Relaxed structures: Fddd RuAl2(111) on P213 RuSi(100)

3 cells of RuAl2(111) on 3 of RuSi(100), with [1-10] along [010]; the film is strained by +3.8% and −4.7% in the plane and +0.7% along its normal. The learned potential PET-MAD placed the film on the substrate, for up to three pairs of terminations. DFT then relaxed up to 6 Å on each side of the interface, with the rest of the substrate held and the rest of the film rigid, and the same atoms of each slab alone.

The interface (72 Al, 96 Ru and 60 Si atoms), relaxed in r2SCAN+rVV10:
228
Lattice="4.7012 0 0 0 14.1035 0 0 0 60.48" pbc="T T F"
Ru 0.489 2.013 7.907
Si 2.884 2.802 7.938
Ru 0.489 6.714 7.907
Si 2.884 7.503 7.938
Ru 0.489 11.415 7.907
Si 2.884 12.204 7.938
Si 0.423 4.338 8.634
Si 0.423 9.039 8.634
Si 0.423 13.74 8.634
Ru 2.851 0.481 8.789
Ru 2.851 5.182 8.789
Ru 2.851 9.883 8.789
Si 4.277 1.938 10.128
Ru 1.84 2.915 10.122
Si 4.277 6.639 10.128
Ru 1.84 7.616 10.122
Si 4.277 11.34 10.128
Ru 1.84 12.317 10.122
Si 1.954 0.434 11.002
Si 1.954 5.135 11.002
Si 1.954 9.836 11.002
Ru 4.151 4.15 11.141
Ru 4.151 8.851 11.141
Ru 4.151 13.552 11.141
Ru 0.548 1.786 12.36
Ru 0.548 6.488 12.36
Ru 0.548 11.189 12.36
Si 2.766 2.766 12.513
Si 2.766 7.467 12.513
Si 2.766 12.168 12.513
Si 0.413 4.288 13.333
Si 0.413 8.99 13.333
Si 0.413 13.691 13.333
Ru 2.915 0.565 13.485
Ru 2.915 5.266 13.485
Ru 2.915 9.967 13.485
Ru 1.786 2.915 14.706
Ru 1.786 7.617 14.706
Ru 1.786 12.318 14.706
Si 4.288 1.938 14.858
Si 4.288 6.639 14.858
Si 4.288 11.34 14.858
Si 1.938 0.413 15.683
Si 1.938 5.114 15.683
Si 1.938 9.815 15.683
Ru 4.136 4.136 15.835
Ru 4.136 8.838 15.835
Ru 4.136 13.539 15.835
Ru 0.565 1.786 17.056
Ru 0.565 6.487 17.056
Ru 0.565 11.188 17.056
Si 2.763 2.763 17.208
Si 2.763 7.465 17.208
Si 2.763 12.166 17.208
Si 0.413 4.288 18.034
Si 0.413 8.99 18.034
Si 0.413 13.691 18.034
Ru 2.915 0.565 18.186
Ru 2.915 5.266 18.186
Ru 2.915 9.967 18.186
Ru 1.786 2.915 19.407
Ru 1.786 7.617 19.407
Ru 1.786 12.318 19.407
Si 4.288 1.938 19.559
Si 4.288 6.639 19.559
Si 4.288 11.34 19.559
Si 1.938 0.413 20.384
Si 1.938 5.114 20.384
Si 1.938 9.815 20.384
Ru 4.136 4.136 20.537
Ru 4.136 8.838 20.537
Ru 4.136 13.539 20.537
Ru 0.565 1.786 21.758
Ru 0.565 6.487 21.758
Ru 0.565 11.188 21.758
Si 2.763 2.763 21.91
Si 2.763 7.465 21.91
Si 2.763 12.166 21.91
Si 0.413 4.288 22.735
Si 0.413 8.99 22.735
Si 0.413 13.691 22.735
Ru 2.915 0.565 22.887
Ru 2.915 5.266 22.887
Ru 2.915 9.967 22.887
Ru 1.786 2.915 24.108
Ru 1.786 7.617 24.108
Ru 1.786 12.318 24.108
Si 4.288 1.938 24.26
Si 4.288 6.639 24.26
Si 4.288 11.34 24.26
Si 1.948 0.409 25.095
Si 1.922 5.11 25.09
Si 1.932 9.815 25.095
Ru 4.141 4.128 25.211
Ru 4.134 8.842 25.237
Ru 4.142 13.535 25.246
Ru 0.579 1.771 26.438
Ru 0.501 6.503 26.432
Ru 0.539 11.204 26.458
Si 2.8 2.726 26.577
Si 2.701 7.5 26.588
Si 2.74 12.194 26.615
Si 0.359 4.284 27.431
Ru 2.812 5.272 27.462
Si 0.383 8.998 27.498
Ru 2.858 9.945 27.534
Si 0.488 13.706 27.482
Ru 2.966 0.555 27.594
Ru 1.778 2.861 28.735
Si 4.268 6.668 28.812
Ru 1.772 7.546 28.817
Si 4.235 11.396 28.79
Ru 1.824 12.238 28.843
Si 4.302 1.889 29.2
Ru 4.083 4.361 29.741
Si 1.674 5.136 29.728
Si 1.904 0.479 29.767
Si 1.834 9.856 29.756
Ru 4.034 8.901 30.006
Ru 4.309 13.61 29.971
Al 2.337 2.774 31.061
Al 3.297 6.454 31.082
Al 0.135 11.152 31.119
Al 1.198 8.221 31.637
Al 2.482 12.869 31.652
Al 4.575 3.443 32.001
Ru 0.857 5.784 32.206
Ru 2.379 10.436 32.224
Ru 3.712 0.999 32.292
Ru 3.375 7.791 33.104
Ru 0.178 12.495 33.105
Al 1.43 0.597 33.301
Ru 1.84 3.074 33.352
Al 3.1 5.231 33.426
Al 4.697 9.925 33.404
Al 0.97 7.306 34.248
Al 2.464 12.012 34.25
Al 4.124 2.556 34.403
Al 3.819 0.044 34.702
Al 0.747 4.779 34.729
Al 2.356 9.46 34.718
Al 0.147 11.419 35.54
Al 1.776 1.966 35.596
Al 3.336 6.716 35.555
Ru 4.604 8.925 35.896
Ru 1.415 13.596 35.935
Ru 3.028 4.233 35.958
Ru 3.997 1.485 36.804
Ru 0.863 6.186 36.804
Ru 2.429 10.887 36.804
Al 0.554 3.688 37.145
Al 2.121 8.389 37.145
Al 3.688 13.09 37.145
Al 1.548 0.95 38.029
Al 3.115 5.651 38.029
Al 4.682 10.352 38.029
Al 2.922 3.115 38.4
Al 4.489 7.816 38.4
Al 1.355 12.518 38.4
Al 3.92 0.385 39.283
Al 0.785 5.086 39.283
Al 2.353 9.787 39.283
Ru 0.478 2.585 39.623
Ru 2.046 7.286 39.623
Ru 3.613 11.987 39.623
Ru 3.011 4.536 40.506
Ru 4.578 9.237 40.506
Ru 1.444 13.939 40.506
Al 2.702 2.038 40.847
Al 4.269 6.739 40.847
Al 1.135 11.44 40.847
Al 0.562 4.001 41.731
Al 2.129 8.703 41.731
Al 3.696 13.404 41.731
Al 0.37 1.465 42.102
Al 1.937 6.166 42.102
Al 3.504 10.867 42.102
Al 2.934 3.436 42.984
Al 4.501 8.137 42.984
Al 1.367 12.838 42.984
Ru 2.627 0.935 43.325
Ru 4.194 5.636 43.325
Ru 1.06 10.337 43.325
Ru 0.458 2.886 44.208
Ru 2.025 7.587 44.208
Ru 3.592 12.289 44.208
Al 0.15 0.388 44.549
Al 1.717 5.089 44.549
Al 3.284 9.79 44.549
Al 2.711 2.351 45.432
Al 4.278 7.052 45.432
Al 1.144 11.754 45.432
Al 4.085 4.516 45.804
Al 0.951 9.217 45.804
Al 2.518 13.919 45.804
Al 0.381 1.786 46.686
Al 1.948 6.487 46.686
Al 3.515 11.188 46.686
Ru 1.641 3.986 47.027
Ru 3.208 8.687 47.027
Ru 0.074 13.388 47.027
Ru 2.632 1.261 47.882
Ru 4.199 5.962 47.882
Ru 1.065 10.664 47.882
Al 3.898 3.46 48.271
Al 0.764 8.161 48.271
Al 2.331 12.862 48.271
Al 0.205 0.73 49.126
Al 1.772 5.431 49.126
Al 3.339 10.132 49.126
Al 1.572 2.897 49.543
Al 3.139 7.598 49.543
Al 0.005 12.299 49.543
Al 2.576 0.273 50.336
Al 4.144 4.974 50.336
Al 1.009 9.675 50.336
Ru 3.882 2.425 50.66
Ru 0.748 7.126 50.66
Ru 2.315 11.827 50.66
Ru 1.704 4.332 51.586
Ru 3.271 9.033 51.586
Ru 0.137 13.734 51.586
Al 1.307 1.891 52.072
Al 2.874 6.592 52.072
Al 4.441 11.293 52.072
Al 4.006 3.965 52.645
Al 0.872 8.666 52.645
Al 2.438 13.367 52.645

The strained slab of Fddd RuAl2(111) alone (72 Al and 36 Ru atoms), relaxed in r2SCAN+rVV10:
108
Lattice="4.7012 0 0 0 14.1035 0 0 0 34.56" pbc="T T F"
Al 1.565 1.432 6.542
Al 3.132 6.133 6.542
Al 4.698 10.834 6.542
Al 4.314 3.529 7.125
Al 1.179 8.23 7.125
Al 2.747 12.932 7.124
Ru 3.882 1.093 7.607
Ru 0.748 5.794 7.607
Ru 2.315 10.495 7.607
Ru 1.711 3.001 8.522
Ru 3.278 7.702 8.522
Ru 0.144 12.404 8.522
Al 1.436 0.455 8.859
Al 3.003 5.156 8.859
Al 4.57 9.857 8.859
Al 0.885 7.255 9.65
Al 4.019 2.554 9.65
Al 2.452 11.957 9.65
Al 3.82 0.004 10.077
Al 0.686 4.706 10.077
Al 2.253 9.407 10.077
Al 1.696 1.983 10.927
Al 3.264 6.684 10.927
Al 0.129 11.385 10.927
Ru 2.959 4.183 11.301
Ru 4.526 8.884 11.301
Ru 1.392 13.586 11.301
Ru 3.946 1.457 12.168
Ru 0.812 6.159 12.168
Ru 2.379 10.86 12.168
Al 0.503 3.66 12.509
Al 2.07 8.361 12.509
Al 3.637 13.063 12.509
Al 1.497 0.922 13.393
Al 3.064 5.624 13.393
Al 4.631 10.325 13.393
Al 2.872 3.087 13.764
Al 4.439 7.789 13.764
Al 1.305 12.49 13.764
Al 3.869 0.357 14.646
Al 0.735 5.059 14.646
Al 2.302 9.76 14.646
Ru 0.428 2.557 14.987
Ru 1.995 7.258 14.987
Ru 3.562 11.959 14.987
Ru 2.96 4.509 15.87
Ru 4.527 9.21 15.87
Ru 1.393 13.911 15.87
Al 2.652 2.01 16.21
Al 4.219 6.712 16.21
Al 1.085 11.413 16.21
Al 0.512 3.974 17.094
Al 2.079 8.675 17.094
Al 3.646 13.376 17.094
Al 0.319 1.438 17.466
Al 1.886 6.139 17.466
Al 3.453 10.84 17.466
Al 2.883 3.409 18.348
Al 4.45 8.11 18.348
Al 1.316 12.811 18.348
Ru 2.576 0.907 18.689
Ru 4.143 5.608 18.689
Ru 1.009 10.309 18.689
Ru 0.408 2.859 19.572
Ru 1.975 7.56 19.572
Ru 3.542 12.261 19.572
Al 0.099 0.36 19.912
Al 1.666 5.061 19.912
Al 3.233 9.763 19.912
Al 2.66 2.324 20.796
Al 4.227 7.025 20.796
Al 1.093 11.726 20.796
Al 4.035 4.489 21.168
Al 0.901 9.19 21.168
Al 2.467 13.891 21.168
Al 0.331 1.758 22.05
Al 1.898 6.46 22.05
Al 3.465 11.161 22.05
Ru 1.591 3.958 22.391
Ru 3.158 8.659 22.391
Ru 0.024 13.361 22.391
Ru 2.581 1.233 23.246
Ru 4.148 5.935 23.246
Ru 1.014 10.636 23.246
Al 3.848 3.432 23.634
Al 0.714 8.133 23.634
Al 2.281 12.834 23.634
Al 0.154 0.702 24.489
Al 1.721 5.403 24.489
Al 3.288 10.104 24.489
Al 1.522 2.869 24.907
Al 3.089 7.57 24.907
Al 4.656 12.271 24.907
Al 2.526 0.245 25.7
Al 4.093 4.946 25.7
Al 0.959 9.647 25.7
Ru 3.831 2.397 26.023
Ru 0.697 7.098 26.023
Ru 2.264 11.8 26.023
Ru 1.653 4.304 26.95
Ru 3.22 9.005 26.95
Ru 0.086 13.707 26.95
Al 1.256 1.863 27.435
Al 2.823 6.564 27.435
Al 4.39 11.265 27.435
Al 3.955 3.937 28.009
Al 0.821 8.638 28.009
Al 2.388 13.34 28.009
